Relaxed structures: amorphous Zn58Si30W12 oxide

A learned potential made each cell by melting and quenching, and DFT then relaxed it at 0 K.

A cell of the glass, with its volume free (O62Si12W5Zn23), relaxed in r2SCAN+rVV10:
102
Lattice="11.1225 0 0 0 11.1225 0 0 0 11.1225" pbc="T T T"
O 10.882 6.162 0.037
O 4.494 8.518 0.021
Zn 7.227 8.732 0.016
O 9.331 8.539 0.2
O 3.432 3.582 0.397
W 9.368 6.846 0.735
O 0.878 11.087 0.809
O 9.394 3.747 0.88
O 5.575 1.6 1.394
Zn 6.775 0.198 1.516
W 4.709 3.142 1.568
O 7.411 7.54 1.607
O 1.044 8.325 1.646
Si 4.453 9.039 1.56
O 0.624 3.305 1.659
O 3.213 10.044 1.716
O 5.844 9.669 2.012
Si 10.192 3.065 2.13
Zn 6.259 6.191 2.146
W 1.35 9.947 2.103
O 9.775 1.496 2.173
O 5.783 4.417 2.287
O 9.706 6.517 2.448
O 4.271 7.646 2.432
O 8.139 10.717 2.731
O 3.628 2.81 2.944
Zn 7.547 8.872 3.009
O 10.714 10.255 3.019
Si 9.534 0.263 3.185
Zn 1.774 3.264 3.276
O 9.982 3.685 3.615
Zn 10.747 5.538 3.762
O 1.935 10.165 3.925
Si 4.529 7.477 4.04
O 1.503 5.087 4.099
O 5.776 6.465 4.153
O 4.932 8.965 4.638
O 9.674 0.716 4.753
O 1.152 2.166 4.805
O 3.139 7.117 4.759
O 7.678 8.78 4.945
Zn 0.352 10.463 4.984
O 9.795 6.487 5.123
Zn 5.963 4.807 5.195
Si 2.569 5.627 5.193
Zn 3.382 10.229 5.235
Zn 10.286 2.612 5.341
O 3.873 4.699 5.363
Si 6.294 9.33 5.6
O 6.17 10.889 5.737
O 3.503 0.996 5.759
O 7.844 4.759 5.974
Zn 9.324 8.132 6.034
Si 2.037 1.652 6.082
Zn 5.399 1.345 6.299
O 5.747 3.193 6.326
Si 9.269 5.478 6.291
O 10.583 9.511 6.385
O 10.397 4.3 6.466
O 1.101 0.415 6.659
O 1.938 5.899 6.686
O 2.487 9.344 6.719
Zn 9.459 11.075 6.784
O 5.975 8.349 6.87
O 2.216 2.872 7.145
Zn 3.998 3.734 7.081
O 9.622 1.804 7.244
Zn 2.611 7.548 7.363
Zn 7.254 3.591 7.526
Zn 0.899 4.317 7.477
O 9.136 6.598 7.506
O 7.969 10.335 7.825
W 1.117 10.02 7.998
O 6.281 1.566 8.312
Si 5.64 8.603 8.424
O 6.491 5.125 8.563
O 1.074 8.23 8.565
O 4.246 7.71 8.716
O 5.441 10.172 8.715
Si 9.522 2.208 8.814
O 10.689 10.605 8.763
O 8.692 3.605 8.942
O 4.095 4.313 8.917
Zn 7.871 6.441 8.888
W 7.05 0.13 9.041
O 2.132 10.832 9.175
O 0.906 4.783 9.333
O 6.812 8.022 9.373
O 8.562 1.133 9.617
O 10.906 2.282 9.686
Si 5.451 4.715 9.72
Zn 0.821 6.765 9.708
Zn 2.608 4.551 10.129
Zn 0.427 0.571 10.231
Si 4.055 7.205 10.308
O 2.612 6.587 10.499
O 5.135 6.043 10.665
O 6.038 3.629 10.78
Zn 7.938 3.85 10.788
O 8.177 5.896 10.811
O 7.005 10.633 10.811
Zn 11.091 3.956 10.856

A cell of the glass, with its volume free (O62Si12W5Zn23), relaxed in r2SCAN+rVV10:
102
Lattice="10.9205 0 0 0 10.9205 0 0 0 10.9205" pbc="T T T"
O 0.042 2.818 0.196
W 2.429 8.978 0.232
O 10.591 0.137 0.311
Si 0.744 1.31 0.28
O 8.813 7.779 0.252
O 3.929 9.964 0.251
O 4.932 2.172 0.394
O 6.654 4.177 0.616
Zn 2.78 5.371 0.574
Si 10.285 7.582 0.929
Zn 3.858 0.81 1.175
O 10.49 6.016 1.306
O 5.79 7.582 1.306
O 1.901 1.102 1.391
Zn 7.628 8.145 1.781
W 5.964 2.98 1.858
O 1.921 9.113 1.945
O 1.659 4.497 2.018
O 8.139 10.076 2.016
Zn 10.044 10.477 2.026
O 6.352 1.102 2.11
O 3.576 6.19 2.191
O 10.291 8.528 2.261
Si 0.375 5.324 2.547
Si 4.854 7.084 2.537
O 4.491 3.508 2.628
O 3.787 0.145 3.041
Si 7.228 0.058 2.955
Zn 1.742 0.043 3.12
O 7.102 3.214 3.238
O 4.167 8.416 3.242
O 10.335 4.316 3.394
Zn 3.043 4.594 3.379
O 8.143 7.161 3.421
O 0.828 6.554 3.529
O 10.797 0.678 3.589
O 5.696 6.233 3.619
O 6.182 9.906 3.631
Zn 2.201 7.859 3.809
Si 4.569 9.895 3.801
Zn 0.137 2.607 4
Zn 10.023 7.663 3.971
O 7.95 0.603 4.322
O 2.081 2.692 4.412
Si 7.029 6.604 4.481
O 1.789 9.681 4.72
Zn 6.991 2.282 4.938
Zn 9.437 4.955 5.032
Zn 9.863 0.15 5.212
O 4.943 2.202 5.282
O 3.459 4.596 5.291
O 7.531 5.292 5.293
O 4.318 10.005 5.397
O 3.116 7.235 5.472
O 6.611 7.849 5.459
Zn 7.398 9.598 5.454
O 9.396 9.124 5.567
O 10.086 6.671 5.704
W 3.299 2.582 5.791
O 10.133 3.191 5.756
Si 2.775 10.177 5.92
O 2.553 0.872 6.249
Si 3.685 5.937 6.24
O 7.551 2.683 6.68
Si 9.676 7.884 6.702
O 5.214 5.821 6.851
O 9.533 0.893 6.963
Zn 6.705 4.475 7.052
O 7.096 10.536 7.093
Zn 1.851 7.684 7.21
Zn 6.291 7.426 7.315
W 9.35 3.057 7.434
O 2.579 9.495 7.353
O 3.257 3.184 7.473
O 2.723 5.995 7.575
O 8.352 7.612 7.597
O 0.04 8.22 7.656
O 8.707 4.664 7.766
O 0.082 3.389 8.35
W 8.231 0.328 8.353
O 4.376 0.717 8.471
Zn 2.558 0.343 8.572
Zn 5.382 10.129 8.617
Zn 3.366 4.655 8.774
O 6.084 3.685 8.888
O 5.901 8.403 8.927
O 8.838 2.041 8.97
O 9.076 9.864 9.072
Zn 10.859 9.264 9.343
Zn 5.445 1.947 9.431
O 6.873 0.54 9.537
Zn 8.05 7.598 9.462
O 1.537 1.673 9.705
O 6.818 6.118 9.716
Si 0.858 3.238 9.751
O 1.697 9.978 9.775
O 1.89 4.426 10.011
Si 6.076 4.764 10.093
O 4.497 5.19 10.317
Zn 5.157 7.319 10.347
O 3.133 7.393 10.656
O 0.508 8.052 10.804

A cell of the glass, with its volume free (O59Si12W4Zn23), relaxed in r2SCAN+rVV10:
98
Lattice="10.7098 0 0 0 10.7098 0 0 0 10.7098" pbc="T T T"
Si 6.727 1.355 0.144
Si 2.509 5.892 0.484
O 3.75 7.02 0.493
O 2.709 9.516 0.498
O 0.09 1.029 0.593
O 6.427 10.474 0.625
O 1.152 6.681 0.654
Zn 3.951 2.312 1.032
Si 0.661 2.415 1.182
O 10.291 8.778 1.185
O 9.459 5.405 1.267
Zn 1.025 10.315 1.339
O 7.333 2.096 1.392
O 6.806 4.932 1.383
Si 3.458 8.378 1.359
Zn 5.795 6.799 1.539
O 2.173 2.13 1.737
O 2.849 4.946 1.77
O 4.98 8.778 1.785
Zn 0.03 6.952 2.117
Si 5.687 10.255 2.135
O 4.551 0.667 2.349
O 10.539 3.009 2.502
W 8.111 5.421 2.456
O 4.649 3.344 2.65
O 2.655 7.96 2.69
O 7.466 7.105 2.793
Zn 6.46 2.675 2.924
Si 3.925 4.755 2.993
O 4.929 6.039 3.119
O 1.735 10.366 3.203
O 6.697 10.068 3.337
Zn 2.89 1.296 3.422
O 9.773 6.232 3.646
O 7.833 4.071 3.677
Si 1.926 8.884 3.814
O 0.448 8.236 3.964
Si 10.662 2.595 4.067
Zn 7.358 8.554 4.173
O 9.8 1.249 4.425
O 1.514 2.436 4.487
O 3.388 4.775 4.554
O 6.515 1.978 4.823
Si 10.015 7.222 4.942
Zn 10.21 10.135 4.9
Zn 4.97 5.983 5.147
O 9.077 8.59 5.125
O 2.75 8.787 5.19
O 10.068 3.549 5.347
O 3.787 1.52 5.358
Zn 7.962 3.491 5.511
Zn 2.816 3.28 5.644
O 6.429 7.474 5.609
O 0.521 6.653 5.95
O 4.987 10.085 5.935
O 8.861 6.244 6.011
W 5.563 1.093 6.061
Zn 2.301 7.097 6.07
Zn 2.795 10.555 6.165
O 0.872 10.671 6.172
O 6.582 4.939 6.251
Zn 10.473 1.68 6.387
Si 7.319 6.393 6.488
Zn 10.371 5.018 6.65
O 4.003 6.783 6.765
Zn 5.216 8.422 6.997
O 6.988 0.375 7.119
O 8.065 2.736 7.322
O 5.198 2.285 7.437
O 2.675 4.084 7.42
O 9.548 0.592 7.753
Si 8.113 1.223 7.978
O 0.933 2.162 7.97
O 7.136 6.911 8.02
O 2.898 0.133 8.15
Zn 0.791 0.097 8.168
Zn 6.578 3.705 8.172
Zn 3.866 5.541 8.231
O 0.122 4.671 8.443
O 5.055 8.946 8.815
Zn 4.079 1.486 8.864
W 1.594 3.546 8.9
O 5.492 5.104 9.07
O 0.695 9.184 9.175
O 7.911 4.783 9.411
Si 6.841 5.997 9.392
Zn 3.365 9.499 9.406
O 7.632 1.358 9.514
O 9.68 6.917 9.635
O 2.595 5.224 9.72
O 8.49 9.409 9.663
O 2.805 2.575 9.857
Zn 6.606 8.989 9.896
Zn 9.717 4.924 10.089
W 9.984 8.563 10.101
O 5.256 1.89 10.365
O 6.692 7.121 10.55
O 0.555 3.546 10.662

A cell of the glass, with its volume free (O62Si12W5Zn23), relaxed in r2SCAN+rVV10:
102
Lattice="11.125 0 0 0 11.125 0 0 0 11.125" pbc="T T T"
Zn 4.434 6.52 0.218
Zn 9.417 4.227 0.306
W 1.684 8.707 0.392
O 5.68 10.12 0.365
Si 3.335 3.477 0.732
O 4.458 4.645 0.753
O 3.774 1.915 0.918
O 9.638 0.218 1.05
O 3.834 8.21 0.992
O 1.442 7.127 1.098
Zn 7.553 7.318 1.095
O 7.631 3.948 1.243
O 6.99 1.445 1.296
Zn 5.221 0.865 1.443
Zn 2.002 0.951 1.405
O 1.897 10.106 1.457
O 10.581 4.804 1.569
Si 4.963 9.218 1.569
O 2.193 3.765 1.831
Zn 1.173 5.424 1.913
O 6.155 8.366 2.223
Si 7.445 2.688 2.276
O 0.376 1.528 2.449
Si 10.01 0.928 2.463
O 4.445 10.459 2.479
O 9.02 2.261 2.678
O 8.568 7.124 2.699
Zn 10.157 3.897 3.146
O 2.806 1.128 3.309
Zn 1.648 2.731 3.515
O 6.42 2.766 3.48
O 1.903 6.087 3.634
Zn 7.223 8.558 3.738
O 9.706 11.079 3.719
Si 8.473 6.292 4.116
O 8.721 4.696 4.155
W 3.621 11.038 4.349
O 0.48 3.948 4.496
O 3.029 9.353 4.5
O 3.079 3.607 4.721
O 6.997 6.792 4.655
O 5.308 0.172 4.774
Zn 6.501 1.752 5.049
W 2.376 5.185 5.072
O 8.204 9.41 5.071
Si 9.001 10.83 5.165
O 9.579 6.805 5.263
O 3.83 6.175 5.539
Zn 10.345 4.966 5.58
O 8.162 0.981 5.665
Zn 3.38 8.06 5.816
O 2.853 0.617 5.922
Zn 5.979 6.605 6.23
O 10.153 10.449 6.287
O 1.173 5.552 6.499
Zn 8.679 8.107 6.489
O 5.068 8.298 6.726
O 5.565 2.063 6.864
O 6.069 4.824 6.988
O 6.619 10.376 7.114
O 9.852 4.463 7.352
O 2.348 7.968 7.423
Si 2.709 0.265 7.512
Zn 0.535 7.201 7.488
Si 10.768 -0.001 7.623
O 10.498 1.598 7.595
O 3.429 4.087 7.577
Si 5.359 9.602 7.629
Zn 7.293 0.855 7.666
O 7.399 7.062 7.681
O 1.229 10.743 7.702
W 5.13 3.568 7.769
O 3.959 10.428 7.853
O 8.067 2.509 8.107
O 9.952 7.699 8.055
Zn 1.755 4.73 8.344
Zn 8.855 6.003 8.31
O 2.742 1.575 8.476
W 9.688 3.061 8.562
Si 2.759 7.425 8.908
O 0.647 3.254 8.96
O 10.039 10.6 8.973
Zn 6.157 7.063 9.13
O 1.518 6.407 9.226
O 5.772 9.071 9.167
O 4.169 6.726 9.291
O 5.664 3.498 9.474
Si 1.803 2.29 9.623
O 9.084 4.662 9.632
Zn 9.6 8.783 9.623
O 7.254 0.135 9.713
O 2.564 8.754 9.887
O 9.617 2.338 10.315
O 2.694 3.453 10.337
Si 6.74 9.841 10.259
O 1.277 1.159 10.649
Zn 10.827 0.08 10.667
O 7.936 8.805 10.691
O 6.43 6.387 10.943
O 0.025 9.093 10.889
Zn 8.258 1.12 10.999
Zn 6.285 4.411 11.085

A cell of the glass, with its volume free (O60Si11W5Zn23), relaxed in r2SCAN+rVV10:
99
Lattice="10.8335 0 0 0 10.8335 0 0 0 10.8335" pbc="T T T"
O 4.978 4.002 0.389
O 10.328 3.492 0.497
W 1.136 4.182 0.518
O 8.512 0.886 0.599
O 4.957 0.795 0.72
O 2.375 2.87 0.668
Zn 2.238 8.316 0.846
Zn 1.678 0.964 0.909
O 3.41 6.786 0.862
O 8.999 9.168 1.06
Zn 8.71 4.268 1.209
O 2.73 10.278 1.295
O 4.998 8.994 1.366
Si 4.314 10.434 1.595
Si 8.537 10.569 1.759
O 1.183 5.286 1.907
Zn 5.688 4.277 2.066
O 9.275 6.025 2.225
O 6.427 6.527 2.245
Zn 4.579 7.298 2.256
O 0.96 8.486 2.347
O 7.04 10.623 2.378
O 0.841 1.531 2.519
Zn 0.139 6.778 2.562
O 7.521 4.256 2.729
O 9.47 10.614 3.091
O 9.23 2.254 3.225
O 4.601 10.792 3.211
W 7.843 6.417 3.362
Si 6.156 0.213 3.648
O 8.121 8.126 3.606
O 4.807 4.238 3.836
W 10.585 1.302 3.882
Si 1.198 8.983 3.893
O 6.263 1.744 4.109
O 4.316 6.806 4.102
Zn 7.733 3.022 4.197
O 2.774 9.058 4.249
O 0.669 10.431 4.415
O 0.434 7.672 4.606
Zn 4.561 2.512 4.712
Si 5.117 5.554 4.719
Zn 8.674 9.75 4.707
O 2.831 1.766 4.751
O 6.729 5.785 4.818
O 6.613 10.03 4.857
Zn 3.176 10.793 4.942
O 9.191 6.162 5.034
O 0.175 2.589 5.178
O 9.411 0.756 5.641
Zn 3.621 7.868 5.557
Si 10.171 7.28 5.795
O 8.321 3.215 6.03
Zn 1.947 2.66 6.13
O 9.381 8.671 6.131
O 4.637 5.469 6.292
Si 5.907 9.768 6.389
O 4.615 10.77 6.378
O 5.394 8.228 6.452
O 4.677 2.877 6.649
Zn 8.72 5.153 6.728
W 9.725 2.252 6.839
O 2.272 8.054 6.856
O 2.44 4.259 7.108
O 10.644 6.544 7.121
Si 4.065 4.234 7.27
O 7.009 10.193 7.439
O 0.783 1.695 7.484
O 10.208 3.913 7.523
Zn 8.829 9.79 7.598
Zn 4.781 1.257 7.829
Zn 5.513 6.775 7.783
Zn 0.902 5.198 7.887
O 7.453 5.961 7.954
O 1.906 10.289 8.095
O 9.031 1.441 8.269
W 2.694 8.552 8.563
Si 1.68 0.941 8.652
O 4.702 4.524 8.712
O 3.697 6.963 8.693
O 3.105 1.682 8.911
O 4.162 9.479 9.179
O 5.932 1.865 9.274
O 9.563 9.682 9.342
Si 7.543 6.178 9.58
Zn 6.275 3.685 9.67
O 1.378 5.041 9.814
O 6.042 6.757 9.898
O 1.518 8.215 9.866
Zn 9.746 0.765 9.961
O 0.798 0.988 10.038
O 8.64 7.276 10.057
O 7.081 9.5 10.186
O 7.791 4.741 10.318
Zn 4.158 5.719 10.294
Zn 5.396 8.541 10.342
Si 8.573 8.874 10.344
Zn 6.637 0.54 10.42
Zn 4.144 2.307 10.537

A cell of the glass, with its volume free (O62Si12W5Zn23), relaxed in r2SCAN+rVV10:
102
Lattice="11.2259 0 0 0 11.2259 0 0 0 11.2259" pbc="T T T"
O 7.287 3.189 0.005
O 4.783 2.821 0.202
Si 2.63 8.054 0.269
O 6.433 9.594 0.362
O 0.267 4.639 0.717
O 2.331 2.664 1.094
Si 6.099 3.109 1.099
Zn 0.599 10.272 1.108
O 3.671 7.152 1.205
Zn 5.417 8.205 1.296
O 1.582 8.634 1.328
O 4.084 0.172 1.392
Zn 6.193 11.217 1.4
O 7.029 6.889 1.544
O 8.338 10.838 1.473
O 5.872 4.54 1.829
W 0.856 3.438 1.887
O 6.197 1.873 2.116
O 10.933 2.14 2.222
O 10.249 7.91 2.209
Zn 4.394 1.385 2.88
Zn 2.782 8.024 2.894
W 6.778 5.813 2.965
O 0.077 10.322 2.978
O 4.517 8.803 3.053
O 1.347 4.157 3.419
O 7.938 4.52 3.396
O 6.238 10.735 3.402
Zn 8.159 10.748 3.398
W 10.765 8.626 3.673
Zn 10.884 0.815 3.769
O 5.232 6.112 3.916
O 1.291 7.882 4.023
Si 4.988 9.966 4.076
O 7.649 6.973 4.224
O 9.14 9.359 4.276
O 3.808 11.086 4.327
O 9.106 0.947 4.448
O 3.758 2.376 4.391
O 1.323 1.232 4.609
O 10.251 7.15 4.918
Zn 2.011 4.067 5.289
Zn 7.653 4.056 5.258
O 3.176 5.595 5.373
Si 8.753 6.903 5.436
W 2.849 1.19 5.516
Si 4.768 5.725 5.489
O 5.343 9.413 5.552
Zn 1.554 6.875 5.664
O 5.671 4.413 5.794
O 11.218 9.695 5.828
Si 8.492 1.112 5.948
O 7.45 2.339 6.003
O 0.706 5.25 6.193
O 8.507 5.481 6.19
Zn 9.344 9.679 6.296
O 7.78 10.944 6.41
O 2.353 2.615 6.64
O 5.091 6.899 6.552
O 8.376 7.983 6.638
O 2.323 10.941 6.58
Zn 6.516 8.185 6.743
Zn 5.675 2.811 6.787
O 2.14 8.375 6.765
O 4.654 1.172 6.917
Si 1.205 9.737 6.923
Zn 5.86 10.873 6.895
O 9.72 1.326 6.996
Zn 3.979 8.538 7.02
O 10.302 3.784 7.555
Si 0.093 5.085 7.675
O 5.48 9.296 8.029
Zn 8.743 5.783 8.1
Si 9.971 2.35 8.231
O 10.519 6.333 8.277
Zn 1.635 2.751 8.446
O 0.641 9.944 8.379
O 1.231 4.621 8.741
O 6.062 2.983 8.782
Zn 4.679 1.564 8.944
O 0.024 1.806 9.063
O 8.652 2.59 9.124
O 7.661 5.085 9.486
Si 7.379 3.456 9.625
O 3.008 2.351 9.682
O 7.96 10.815 9.72
Zn 0.444 11.221 9.691
Zn 5.475 9.326 9.907
O 4.506 0.054 10.011
O 2.175 7.181 10.242
O 5.575 7.26 10.314
Zn 1.202 5.561 10.415
Zn 4.188 6.124 10.604
Zn 7.354 6.702 10.671
O 8.572 8.173 10.673
O 3.031 4.727 10.915
Si 3.282 3.161 11.037
O 3.577 9.296 10.996
O 10.387 10.364 11.01
O 1.846 0.054 11.122
W 8.575 9.937 11.081
Si 3.441 10.948 11.195
